Relaxed structures from a DFT study of an O vacancy holding one H in amorphous In-Ga-Zn oxide (In:Ga:Zn = 1:4:1)

They can include metastable forms and reference structures, such as a clean host or a free molecule. Learned potentials proposed many of the starting structures, and made any amorphous part.

A periodic cell (Ga48HIn12O101Zn12, charge +1), relaxed in r2SCAN:
174
Lattice="12.8658 0 0 0 12.8658 0 0 0 12.8658" pbc="T T T"
O 10.274 1.945 0.124
Ga 9.813 6.579 0.304
O 12.645 3.632 0.417
In 6.464 6.955 0.426
O 9.395 11.961 0.386
O 7.382 1.893 0.48
O 1.708 6.812 0.518
O 4.24 0.442 0.724
Ga 8.897 0.834 0.682
Ga 7.9 3.826 0.729
Zn 4.593 4.423 0.73
O 11.558 6.969 0.718
Ga 4.198 11.282 0.704
O 0.249 9.244 0.781
O 9.541 4.808 0.869
O 2.295 11.623 1.004
Zn 12.254 5.286 1.224
Ga 5.711 1.483 1.299
Ga 11.587 2.395 1.328
In 2.001 0.857 1.413
O 6.633 5.125 1.485
O 6.484 8.726 1.548
Zn 8.418 8.716 1.723
O 12.756 1.042 1.765
O 3.091 4.521 1.954
Ga 1.991 5.949 2.101
H 9.224 10.064 2.1
O 5.309 3.003 2.254
Ga 9.87 11.611 2.257
O 9.356 7.071 2.392
Ga 12.545 9.605 2.425
O 11.734 11.321 2.433
O 9.369 0.572 2.495
O 4.403 10.666 2.478
O 8.117 3.354 2.649
O 6.383 0.458 2.741
O 0.402 5.435 2.831
O 11.024 3.248 2.872
O 2.436 2.074 3.021
In 9.48 4.936 3.009
Ga 5.6 9.341 2.999
Zn 2.541 10.922 2.974
O 2.943 7.232 3.078
Ga 12.705 12.695 3.159
Ga 3.772 3.343 3.293
Ga 6.5 4.265 3.291
O 1.226 9.672 3.442
O 1.636 12.567 3.529
O 11.422 8.835 3.607
In 8.055 1.5 3.845
O 5.6 7.739 3.967
Ga 10.041 7.741 4.042
O 4.833 4.774 4.062
Ga 4.267 6.46 4.106
O 6.491 10.611 4.072
Ga 5.695 12.286 4.085
O 7.602 5.543 4.312
O 9.499 11.413 4.263
Ga 11.269 2.3 4.447
Ga 2.064 8.293 4.384
O 8.321 8.564 4.367
Ga 2.736 0.936 4.527
O 10.555 5.893 4.542
O 11.77 0.509 4.562
O 4.177 2.139 4.772
O 6.863 3.039 4.895
In 12.807 5.495 4.862
O 0.524 7.502 4.911
Ga 8.13 10.351 4.87
O 3.999 12.305 4.878
Ga 7.167 7.228 5.01
O 9.61 2.074 5.207
O 3.341 9.37 5.212
O 6.747 0.382 5.394
O 12.399 3.386 5.379
Ga 12.202 8.943 5.409
Ga 10.866 11.938 5.451
O 3.447 6.852 5.694
O 12.228 10.773 5.727
Ga 5.679 1.941 5.769
O 1.739 4.829 5.874
Zn 7.651 4.398 6.044
O 10.543 8.27 5.956
O 1.845 1.517 6.115
Ga 3.521 11.004 6.152
Ga 1.076 3.201 6.377
Ga 10.156 5.838 6.445
O 6.192 7.66 6.544
Ga 4.445 8.326 6.498
O 8.565 6.776 6.595
O 1.799 11.553 6.565
O 8.075 10.595 6.681
O 9.374 4.226 6.936
O 11.916 5.901 6.864
Zn 8.001 12.644 7.016
O 10.158 12.56 7.009
Ga 9.707 2.406 7.052
O 0.375 8.764 7.056
Zn 9.165 8.845 7.128
O 4.86 10.123 7.063
Ga 2.662 5.973 7.172
O 6.475 5.069 7.412
Ga 1.911 0.309 7.508
O 5.27 2.297 7.506
Ga 0.56 10.511 7.528
O 8.27 1.566 7.79
Ga 7.222 6.775 7.931
Ga 12.705 7.224 7.863
O 11.239 1.954 7.96
O 3.46 4.488 8.005
O 3.721 7.57 8.034
O 3.601 12.616 8.118
O 0.927 3.25 8.236
Ga 5.253 4.048 8.242
In 6.523 10.348 8.297
O 6.534 12.479 8.41
Ga 11.37 12.802 8.403
O 1.354 6.38 8.469
O 7.826 8.637 8.518
O 0.473 0.315 8.617
O 11.962 10.933 8.571
Ga 5.096 0.897 8.817
O 1.987 10.148 8.908
Ga 12.095 3.197 8.993
Ga 2.517 3.454 9.22
O 11.559 7.715 9.233
Ga 3.006 8.633 9.327
O 11.094 4.653 9.46
Ga 8.013 1.429 9.61
O 3.476 1.967 9.617
O 7.797 6.343 9.628
Ga 3.303 11.442 9.591
O 6.319 2.095 9.9
O 4.358 9.91 9.851
O 5.22 4.641 10.017
O 10.873 0.101 10.207
O 9.198 2.727 10.173
In 8.907 4.743 10.283
Ga 11.491 6.227 10.333
In 11.873 9.694 10.266
Zn 1.671 6.123 10.414
O 6.923 10.305 10.418
O 4.91 12.7 10.467
In 8.263 8.342 10.636
In 0.362 0.196 10.732
O 12.513 2.334 10.658
Zn 4.911 6.39 10.715
O 3.156 7.343 10.671
O 1.98 4.192 10.818
O 9.866 9.758 10.823
O 8.129 0.084 10.927
Ga 6.56 12.022 11.04
O 2.344 12.168 11.004
Zn 10.59 1.821 11.107
Ga 5.999 3.403 11.142
O 0.694 8.747 11.16
O 9.926 6.319 11.279
O 6.087 7.927 11.331
Zn 9.744 11.637 11.331
O 0.046 6.092 11.427
Ga 5.315 9.619 11.45
In 3.649 1.167 11.565
O 12.557 11.339 11.59
O 7.442 4.315 11.841
Ga 0.815 3.238 11.852
O 1.69 1.623 12.312
In 1.434 10.435 12.316
O 4.84 2.797 12.429
O 5.75 11.144 12.542
Ga 0.187 7.633 12.636
O 3.637 9.594 12.578
O 4.601 6.187 12.748
Zn 3.267 7.664 12.676
O 8.404 7.746 12.802

A periodic cell (Ga48HIn12O101Zn12, charge +1), relaxed in HSE06:
174
Lattice="12.8658 0 0 0 12.8658 0 0 0 12.8658" pbc="T T T"
O 10.295 1.918 0.132
Ga 9.819 6.566 0.31
O 12.636 3.633 0.397
In 6.469 6.963 0.421
O 9.384 11.966 0.403
O 7.394 1.9 0.502
O 1.704 6.846 0.557
O 4.268 0.435 0.712
Ga 8.904 0.841 0.703
Ga 7.888 3.834 0.736
Zn 4.594 4.431 0.73
O 11.56 6.965 0.722
Ga 4.207 11.279 0.687
O 0.226 9.267 0.785
O 9.526 4.806 0.889
O 2.304 11.64 0.984
Zn 12.286 5.291 1.219
Ga 5.719 1.484 1.305
Ga 11.598 2.401 1.328
In 2.011 0.859 1.406
O 6.631 5.135 1.479
O 6.501 8.714 1.549
Zn 8.434 8.722 1.682
O 12.774 1.057 1.77
O 3.09 4.516 1.953
Ga 2.001 5.946 2.114
H 9.248 10.059 2.115
O 5.321 3.008 2.252
Ga 9.871 11.62 2.265
O 9.357 7.079 2.388
Ga 12.534 9.619 2.432
O 4.398 10.636 2.45
O 11.734 11.337 2.44
O 9.348 0.57 2.513
O 8.114 3.372 2.664
O 6.382 0.478 2.759
O 0.413 5.429 2.841
O 11.016 3.237 2.871
Zn 2.537 10.927 2.937
O 2.476 2.052 3.005
In 9.476 4.947 3.008
Ga 5.612 9.345 2.987
O 2.939 7.215 3.106
Ga 12.713 12.71 3.155
Ga 3.787 3.338 3.284
Ga 6.501 4.28 3.29
O 1.233 9.673 3.418
O 1.64 12.568 3.521
O 11.427 8.835 3.614
In 8.049 1.525 3.85
O 4.833 4.78 4.041
Ga 10.037 7.75 4.035
O 5.596 7.754 3.971
Ga 4.275 6.466 4.126
O 6.497 10.627 4.052
Ga 5.71 12.301 4.101
O 7.593 5.558 4.313
O 9.511 11.402 4.261
Ga 11.263 2.299 4.447
Ga 2.049 8.303 4.364
O 8.319 8.568 4.378
Ga 2.749 0.93 4.516
O 10.551 5.898 4.527
O 11.771 0.509 4.555
O 4.179 2.14 4.776
O 6.861 3.05 4.901
In 12.813 5.5 4.866
O 0.527 7.508 4.919
Ga 8.13 10.357 4.855
O 4.005 12.291 4.87
Ga 7.161 7.239 5.012
O 9.611 2.058 5.212
O 3.33 9.336 5.223
O 6.747 0.402 5.399
O 12.401 3.385 5.366
Ga 12.19 8.934 5.423
Ga 10.875 11.935 5.443
O 3.482 6.816 5.725
O 12.225 10.763 5.737
Ga 5.678 1.957 5.774
O 1.725 4.822 5.885
O 10.529 8.27 5.947
Zn 7.641 4.419 6.046
O 1.84 1.504 6.092
Ga 3.515 10.976 6.124
Ga 1.071 3.188 6.365
Ga 10.151 5.839 6.423
Ga 4.44 8.307 6.515
O 8.565 6.775 6.593
O 6.189 7.648 6.551
O 1.806 11.524 6.568
O 8.059 10.597 6.664
O 11.905 5.915 6.844
O 9.379 4.224 6.907
O 10.159 12.54 7
Zn 7.991 12.651 7.021
Ga 9.707 2.411 7.052
O 0.344 8.754 7.073
Zn 9.146 8.851 7.113
O 4.849 10.114 7.056
Ga 2.655 5.961 7.178
O 6.49 5.072 7.441
Ga 1.897 0.291 7.477
O 5.279 2.309 7.511
Ga 0.555 10.497 7.54
O 8.293 1.557 7.813
Ga 7.24 6.777 7.937
Ga 12.694 7.209 7.875
O 11.232 1.949 7.96
O 3.463 4.491 8.018
O 3.69 7.583 8.043
O 3.572 12.643 8.137
O 0.94 3.207 8.224
Ga 5.253 4.056 8.252
In 6.513 10.356 8.272
O 6.509 12.475 8.399
Ga 11.352 12.784 8.394
O 1.339 6.356 8.464
O 7.806 8.646 8.508
O 0.454 0.291 8.578
O 11.961 10.918 8.588
Ga 5.087 0.906 8.822
O 1.972 10.153 8.918
Ga 12.115 3.167 8.994
Ga 2.517 3.445 9.215
O 11.571 7.688 9.262
Ga 2.999 8.649 9.336
O 11.14 4.627 9.47
Ga 8.021 1.442 9.626
O 3.51 1.994 9.638
O 7.859 6.365 9.626
Ga 3.282 11.459 9.591
O 6.326 2.095 9.904
O 4.333 9.929 9.854
O 5.241 4.656 10.02
O 10.866 0.096 10.196
O 9.202 2.738 10.19
In 8.911 4.745 10.31
In 11.857 9.679 10.272
Zn 1.668 6.12 10.406
Ga 11.513 6.195 10.354
O 6.901 10.306 10.385
O 4.899 12.708 10.469
In 8.234 8.37 10.621
In 0.342 0.16 10.679
O 12.541 2.287 10.659
Zn 4.893 6.396 10.73
O 3.143 7.353 10.673
O 1.952 4.183 10.796
O 9.852 9.751 10.821
O 8.116 0.074 10.912
Ga 6.548 12.019 11.014
O 2.317 12.192 10.992
Zn 10.599 1.816 11.109
Ga 5.999 3.404 11.138
O 0.675 8.769 11.181
O 9.965 6.245 11.312
O 6.084 7.939 11.331
Zn 9.735 11.635 11.342
O 0.066 6.114 11.449
Ga 5.298 9.624 11.435
In 3.661 1.179 11.571
O 12.544 11.339 11.58
O 7.443 4.303 11.842
Ga 0.828 3.214 11.855
O 1.745 1.656 12.347
In 1.409 10.452 12.323
O 4.851 2.806 12.428
O 5.752 11.135 12.52
O 3.625 9.608 12.565
Ga 0.186 7.649 12.653
Zn 3.257 7.675 12.677
O 4.608 6.207 12.759
O 8.409 7.726 12.775

A periodic cell (Ga48HIn12O101Zn12, net moment 1 μB), relaxed in r2SCAN:
174
Lattice="12.8658 0 0 0 12.8658 0 0 0 12.8658" pbc="T T T"
O 10.296 1.596 0.084
O 4.758 6.419 0.115
O 12.553 3.531 0.407
Ga 9.761 6.599 0.353
O 7.382 1.947 0.48
O 1.757 6.901 0.616
Ga 8.769 0.735 0.677
In 6.664 7.164 0.678
O 4.196 0.472 0.773
Ga 7.966 3.87 0.77
Zn 4.727 4.579 0.823
O 11.528 6.931 0.838
Ga 4.122 11.312 0.767
O 9.662 4.729 0.878
O 0.159 9.245 0.92
Zn 7.489 10.596 0.864
O 2.239 11.635 1.083
Ga 5.69 1.56 1.28
Ga 11.54 2.245 1.293
Zn 12.132 5.167 1.28
In 1.989 0.884 1.444
O 6.685 5.165 1.523
O 6.631 9.081 1.603
O 12.749 0.929 1.769
O 3.134 4.524 1.933
Ga 1.983 5.917 2.135
H 9.42 9.706 2.108
O 9.097 6.851 2.228
O 5.354 3.036 2.312
O 9.322 0.465 2.44
O 4.359 10.664 2.526
Ga 12.492 9.534 2.595
O 11.657 11.249 2.596
Ga 9.771 11.491 2.585
O 6.382 0.435 2.675
O 8.145 3.36 2.678
O 11.033 3.099 2.837
O 0.418 5.293 2.809
Zn 2.5 10.892 3.049
O 2.427 2.097 3.054
In 9.539 4.925 3.091
Ga 9.589 8.359 3.055
Ga 5.595 9.383 3.081
O 2.9 7.198 3.158
Ga 12.708 12.631 3.198
Ga 3.788 3.363 3.301
Ga 6.53 4.291 3.349
O 1.19 9.655 3.552
O 1.636 12.563 3.595
O 11.27 8.703 3.688
O 5.672 7.69 3.827
In 8.072 1.542 3.852
O 4.833 4.797 4.09
Ga 5.682 12.363 4.092
Ga 4.279 6.491 4.152
O 6.418 10.656 4.194
O 7.626 5.532 4.343
Ga 11.333 2.242 4.441
O 8.343 8.633 4.446
O 9.435 11.386 4.447
Ga 2.759 0.95 4.547
Ga 2.007 8.237 4.479
O 11.763 0.418 4.613
O 10.668 5.655 4.605
O 4.237 2.112 4.733
O 0.424 7.422 4.808
In 12.793 5.39 4.861
O 3.999 12.317 4.916
O 6.897 3.082 4.951
Ga 7.257 7.215 5.025
Ga 8.015 10.357 5.039
O 9.661 2.106 5.181
O 3.358 9.345 5.179
O 6.791 0.428 5.341
O 12.526 3.26 5.346
Ga 12.023 8.693 5.48
Ga 10.889 11.868 5.553
O 3.412 6.874 5.74
Ga 5.709 1.979 5.807
O 12.14 10.571 5.761
O 1.793 4.808 5.921
Zn 7.697 4.454 6.124
Ga 3.506 10.967 6.114
O 1.916 1.488 6.16
Ga 1.148 3.178 6.417
Ga 10.225 6.041 6.4
O 6.143 7.623 6.47
O 10.653 8.066 6.545
Ga 4.434 8.321 6.546
O 8.476 6.788 6.585
O 1.789 11.494 6.605
O 8.064 10.61 6.828
O 12.005 5.783 6.92
Ga 9.762 2.551 7.001
O 9.431 4.355 6.995
O 0.508 8.629 6.985
Zn 7.995 12.702 7.032
O 4.806 10.114 7.092
O 10.174 12.543 7.073
Ga 2.726 5.916 7.243
Zn 9.105 8.837 7.281
Ga 0.501 10.384 7.434
Ga 1.908 0.266 7.526
O 5.172 2.246 7.507
O 6.467 5.029 7.516
O 8.244 1.707 7.599
O 11.255 1.993 7.935
Ga 7.148 6.768 7.939
Ga 12.742 7.15 7.888
O 3.548 4.454 8.079
O 3.829 7.525 8.109
O 6.383 12.531 8.194
O 0.972 3.229 8.27
O 3.538 12.573 8.254
In 6.42 10.442 8.393
Ga 11.448 12.836 8.388
Ga 5.351 3.949 8.45
O 1.446 6.394 8.56
O 7.622 8.651 8.564
O 12.022 10.923 8.565
O 0.495 0.344 8.651
Ga 5.047 0.866 8.833
Ga 12.124 3.214 8.994
O 1.905 10 8.959
Ga 2.55 3.464 9.264
O 11.724 7.696 9.339
Ga 7.981 1.701 9.402
Ga 3.017 8.545 9.367
O 11.196 4.676 9.533
O 7.844 6.375 9.622
Ga 3.099 11.324 9.575
O 3.521 1.982 9.669
O 6.358 2.531 9.707
O 4.345 9.957 9.841
O 9.27 2.807 10.089
O 10.959 0.093 10.176
O 5.153 4.774 10.188
In 8.985 4.811 10.286
In 11.928 9.691 10.278
O 8.191 0.18 10.381
Ga 11.597 6.222 10.44
Zn 1.718 6.116 10.528
O 6.914 10.473 10.5
O 5.225 0.137 10.642
In 8.223 8.329 10.633
O 9.845 9.803 10.623
O 12.504 2.315 10.661
Zn 9.562 11.672 10.745
In 0.406 0.216 10.78
O 3.18 7.367 10.788
O 1.982 4.168 10.866
Zn 5.006 6.513 10.896
O 2.418 12.187 11.039
Zn 10.548 1.79 11.057
Ga 6.03 3.535 11.233
O 10.008 6.318 11.331
O 0.653 8.724 11.314
Ga 6.786 12.188 11.253
O 6.093 8.074 11.398
Ga 5.297 9.736 11.438
In 3.685 1.2 11.605
O 0.111 6.04 11.584
O 12.612 11.34 11.595
Ga 0.779 3.231 11.866
O 7.546 4.344 11.873
O 1.686 1.616 12.325
In 1.381 10.399 12.447
O 4.902 2.846 12.513
O 3.6 9.692 12.589
O 8.437 7.821 12.693
O 5.743 11.164 12.68
O 8.271 12.012 12.697
Ga 0.167 7.606 12.787
Zn 3.317 7.746 12.791

A periodic cell (Ga48HIn12O101Zn12, net moment 1 μB), relaxed in HSE06:
174
Lattice="12.8658 0 0 0 12.8658 0 0 0 12.8658" pbc="T T T"
O 10.302 1.578 0.092
O 4.761 6.433 0.114
O 12.548 3.526 0.389
Ga 9.77 6.585 0.362
O 7.385 1.959 0.501
Ga 8.764 0.742 0.684
O 1.755 6.931 0.651
In 6.662 7.165 0.661
O 4.212 0.467 0.758
Ga 7.952 3.879 0.781
Zn 4.723 4.586 0.828
O 11.536 6.918 0.837
Ga 4.122 11.306 0.754
O 9.643 4.726 0.896
O 0.138 9.258 0.926
Zn 7.484 10.605 0.864
O 2.242 11.646 1.068
Ga 5.689 1.564 1.285
Ga 11.546 2.244 1.29
Zn 12.162 5.163 1.282
In 1.997 0.884 1.431
O 6.68 5.18 1.524
O 6.636 9.069 1.594
O 12.765 0.938 1.766
O 3.131 4.528 1.938
Ga 1.991 5.923 2.149
H 9.417 9.701 2.101
O 9.12 6.857 2.233
O 5.358 3.043 2.308
O 9.294 0.475 2.45
O 4.349 10.63 2.501
Ga 12.482 9.548 2.602
O 11.658 11.264 2.597
Ga 9.773 11.51 2.587
O 6.372 0.456 2.691
O 8.137 3.379 2.694
O 11.031 3.087 2.83
O 0.43 5.296 2.821
O 2.462 2.074 3.033
Zn 2.496 10.898 3.025
In 9.53 4.937 3.089
Ga 9.59 8.366 3.063
Ga 5.604 9.384 3.069
O 2.898 7.187 3.187
Ga 12.714 12.644 3.191
Ga 3.797 3.36 3.294
Ga 6.528 4.305 3.351
O 1.193 9.653 3.533
O 1.636 12.564 3.589
O 11.269 8.715 3.695
In 8.065 1.566 3.854
O 5.66 7.71 3.851
O 4.83 4.802 4.075
Ga 5.693 12.376 4.105
Ga 4.284 6.495 4.174
O 6.428 10.671 4.167
O 7.613 5.548 4.344
Ga 11.324 2.244 4.436
O 8.335 8.638 4.447
O 9.446 11.376 4.444
Ga 2.767 0.943 4.536
Ga 1.993 8.245 4.469
O 11.762 0.42 4.601
O 10.67 5.64 4.596
O 4.234 2.113 4.738
O 0.423 7.426 4.824
In 12.791 5.393 4.865
O 4.002 12.301 4.905
O 6.891 3.091 4.955
Ga 7.248 7.225 5.034
Ga 8.015 10.363 5.025
O 9.659 2.092 5.181
O 3.337 9.318 5.21
O 6.792 0.446 5.343
O 12.521 3.257 5.338
Ga 12.017 8.692 5.492
Ga 10.898 11.867 5.544
Ga 5.704 1.993 5.809
O 3.441 6.843 5.768
O 12.141 10.569 5.771
O 1.779 4.796 5.924
O 1.91 1.477 6.141
Zn 7.691 4.469 6.125
Ga 3.506 10.949 6.105
Ga 1.139 3.165 6.405
Ga 10.222 6.038 6.385
O 6.145 7.618 6.488
O 10.639 8.065 6.536
O 8.476 6.785 6.58
Ga 4.433 8.305 6.564
O 1.796 11.475 6.613
O 8.054 10.607 6.813
O 11.996 5.792 6.906
Ga 9.766 2.553 6.997
O 9.435 4.351 6.968
O 0.485 8.624 7.004
Zn 7.987 12.71 7.04
O 4.807 10.108 7.087
O 10.184 12.529 7.066
Ga 2.719 5.897 7.241
Zn 9.096 8.84 7.274
Ga 0.499 10.376 7.446
Ga 1.899 0.256 7.503
O 5.189 2.249 7.513
O 6.479 5.031 7.538
O 8.265 1.703 7.62
O 11.248 1.992 7.941
Ga 7.168 6.763 7.945
Ga 12.737 7.137 7.894
O 3.553 4.449 8.084
O 3.806 7.537 8.121
O 6.367 12.52 8.186
O 0.981 3.193 8.258
O 3.52 12.591 8.26
In 6.42 10.441 8.376
Ga 11.439 12.825 8.384
Ga 5.356 3.95 8.46
O 1.434 6.36 8.545
O 0.484 0.324 8.625
O 7.618 8.654 8.566
O 12.023 10.909 8.58
Ga 5.044 0.864 8.83
Ga 12.139 3.193 8.997
O 1.903 10.008 8.966
Ga 2.55 3.451 9.253
Ga 7.992 1.718 9.416
O 11.736 7.676 9.355
Ga 3.023 8.567 9.376
O 11.23 4.655 9.545
O 7.899 6.385 9.617
Ga 3.086 11.338 9.573
O 3.548 1.998 9.679
O 6.373 2.547 9.709
O 4.332 9.976 9.844
O 9.273 2.817 10.12
O 10.955 0.086 10.167
O 5.166 4.785 10.189
In 8.989 4.812 10.323
In 11.916 9.679 10.282
O 8.185 0.176 10.361
Zn 1.718 6.109 10.508
Ga 11.615 6.199 10.452
O 6.902 10.478 10.48
O 5.231 0.151 10.642
In 8.21 8.338 10.627
O 9.839 9.793 10.631
In 0.406 0.198 10.744
O 12.526 2.278 10.661
Zn 9.559 11.67 10.75
O 1.961 4.156 10.842
O 3.166 7.377 10.787
Zn 4.986 6.521 10.902
O 2.407 12.218 11.021
Zn 10.558 1.78 11.062
Ga 6.029 3.541 11.231
Ga 6.785 12.188 11.236
O 0.63 8.745 11.333
O 10.042 6.267 11.359
O 6.09 8.086 11.388
Ga 5.292 9.744 11.426
In 3.696 1.209 11.604
O 0.133 6.059 11.592
O 12.615 11.346 11.582
Ga 0.791 3.209 11.865
O 7.54 4.343 11.881
O 1.724 1.634 12.342
O 4.907 2.854 12.509
In 1.353 10.406 12.462
O 3.582 9.707 12.573
O 8.43 7.774 12.667
O 5.742 11.152 12.669
O 8.252 12.033 12.689
Ga 0.167 7.613 12.797
Zn 3.308 7.755 12.785

A periodic cell (Ga48HIn12O101Zn12, charge -1), relaxed in r2SCAN:
174
Lattice="12.8658 0 0 0 12.8658 0 0 0 12.8658" pbc="T T T"
O 10.291 1.576 0.075
O 4.745 6.43 0.127
Ga 9.748 6.505 0.35
O 12.558 3.498 0.423
O 7.369 1.935 0.483
O 1.738 6.902 0.631
Ga 8.759 0.717 0.685
In 6.653 7.171 0.696
O 4.175 0.506 0.796
Ga 7.955 3.85 0.765
Zn 4.722 4.578 0.817
Ga 4.114 11.326 0.758
O 9.676 4.633 0.861
O 11.511 6.864 0.863
O 0.11 9.232 0.944
O 2.23 11.649 1.086
Zn 8.04 10.51 1.21
Ga 5.688 1.553 1.303
Ga 11.507 2.226 1.303
Zn 12.137 5.117 1.319
In 1.976 0.897 1.452
O 6.663 5.146 1.506
O 6.679 9.136 1.515
H 9.758 9.136 1.57
O 12.739 0.932 1.791
O 3.122 4.523 1.921
Ga 1.982 5.92 2.145
O 9.055 6.719 2.225
O 5.339 3.033 2.32
O 9.373 0.604 2.455
O 4.362 10.676 2.517
Ga 12.428 9.579 2.608
O 11.601 11.286 2.648
Ga 9.671 11.581 2.625
O 6.384 0.448 2.7
O 8.12 3.357 2.686
O 0.432 5.282 2.836
O 11.064 3.12 2.853
Ga 9.639 8.296 2.889
Ga 5.656 9.419 3
Zn 2.499 10.898 3.04
O 2.409 2.111 3.068
In 9.549 4.866 3.106
O 2.887 7.211 3.163
Ga 12.696 12.635 3.223
Ga 3.776 3.374 3.303
Ga 6.519 4.301 3.342
O 1.16 9.683 3.535
O 1.633 12.569 3.604
O 5.687 7.708 3.743
O 11.228 8.735 3.719
In 8.072 1.552 3.871
O 4.82 4.82 4.07
Ga 4.295 6.527 4.137
Ga 5.688 12.353 4.102
O 6.407 10.644 4.212
O 7.605 5.535 4.348
O 8.371 8.655 4.293
Ga 11.343 2.256 4.462
Ga 1.979 8.268 4.456
O 9.408 11.519 4.517
Ga 2.756 0.956 4.553
O 10.667 5.641 4.616
O 11.793 0.445 4.662
O 4.223 2.13 4.745
O 0.408 7.439 4.804
In 12.794 5.402 4.878
O 3.998 12.324 4.924
O 6.885 3.091 4.96
Ga 7.284 7.255 4.956
Ga 8.052 10.351 4.984
O 9.667 2.149 5.195
O 3.323 9.351 5.19
O 6.787 0.436 5.347
O 12.535 3.275 5.367
Ga 12 8.706 5.487
Ga 10.895 11.897 5.585
O 3.444 6.872 5.74
Ga 5.703 1.98 5.809
O 12.129 10.583 5.79
O 1.802 4.82 5.928
Zn 7.682 4.481 6.116
Ga 3.49 10.974 6.117
O 1.916 1.49 6.171
Ga 1.165 3.187 6.421
Ga 10.22 6.057 6.402
O 6.159 7.664 6.404
O 8.475 6.825 6.542
Ga 4.44 8.332 6.533
O 10.654 8.076 6.581
O 1.774 11.5 6.62
O 8.055 10.578 6.79
O 12.004 5.797 6.92
Ga 9.754 2.576 7.022
O 9.407 4.382 7.019
O 0.504 8.633 6.988
Zn 8.004 12.693 7.021
O 4.781 10.12 7.103
O 10.165 12.531 7.12
Ga 2.747 5.926 7.242
Zn 9.09 8.862 7.27
Ga 1.894 0.271 7.541
O 5.167 2.252 7.508
O 6.443 5.067 7.498
Ga 0.495 10.382 7.455
O 8.238 1.709 7.593
O 11.249 1.988 7.939
Ga 7.148 6.797 7.904
Ga 12.743 7.157 7.896
O 3.554 4.457 8.08
O 3.856 7.53 8.107
O 6.367 12.53 8.146
O 0.986 3.221 8.273
O 3.528 12.575 8.26
In 6.412 10.453 8.39
Ga 11.435 12.819 8.431
Ga 5.363 3.961 8.453
O 1.458 6.403 8.554
O 7.594 8.655 8.552
O 12.022 10.912 8.596
O 0.484 0.34 8.672
Ga 5.045 0.862 8.823
Ga 12.137 3.196 8.993
O 1.907 9.995 8.969
Ga 2.56 3.47 9.27
Ga 7.971 1.696 9.399
O 11.731 7.683 9.356
Ga 3.039 8.55 9.365
O 11.216 4.666 9.5
O 7.878 6.389 9.582
Ga 3.097 11.324 9.585
O 3.523 1.988 9.67
O 6.377 2.591 9.682
O 4.345 9.962 9.857
O 9.276 2.802 10.069
O 10.957 0.077 10.216
O 5.146 4.798 10.189
In 8.975 4.805 10.264
In 11.905 9.682 10.31
O 8.159 0.171 10.355
Ga 11.611 6.191 10.438
Zn 1.712 6.123 10.528
O 6.923 10.469 10.489
O 5.261 0.187 10.623
In 8.182 8.351 10.634
O 12.505 2.311 10.665
O 9.828 9.801 10.654
In 0.417 0.213 10.807
O 3.167 7.371 10.788
Zn 9.527 11.681 10.83
O 1.981 4.17 10.869
Zn 4.996 6.528 10.906
O 2.433 12.204 11.042
Zn 10.542 1.793 11.056
Ga 6.022 3.552 11.228
O 10.04 6.236 11.343
O 0.616 8.701 11.346
Ga 6.786 12.169 11.309
O 6.073 8.085 11.395
Ga 5.304 9.758 11.462
In 3.699 1.195 11.607
O 0.118 6.016 11.595
O 12.633 11.33 11.613
Ga 0.777 3.233 11.87
O 7.548 4.337 11.864
O 1.688 1.617 12.325
O 4.894 2.865 12.502
In 1.372 10.363 12.485
O 8.419 7.694 12.645
O 3.552 9.676 12.612
O 5.651 11.218 12.609
O 8.278 12.005 12.672
Ga 0.131 7.583 12.817
Zn 3.299 7.743 12.799
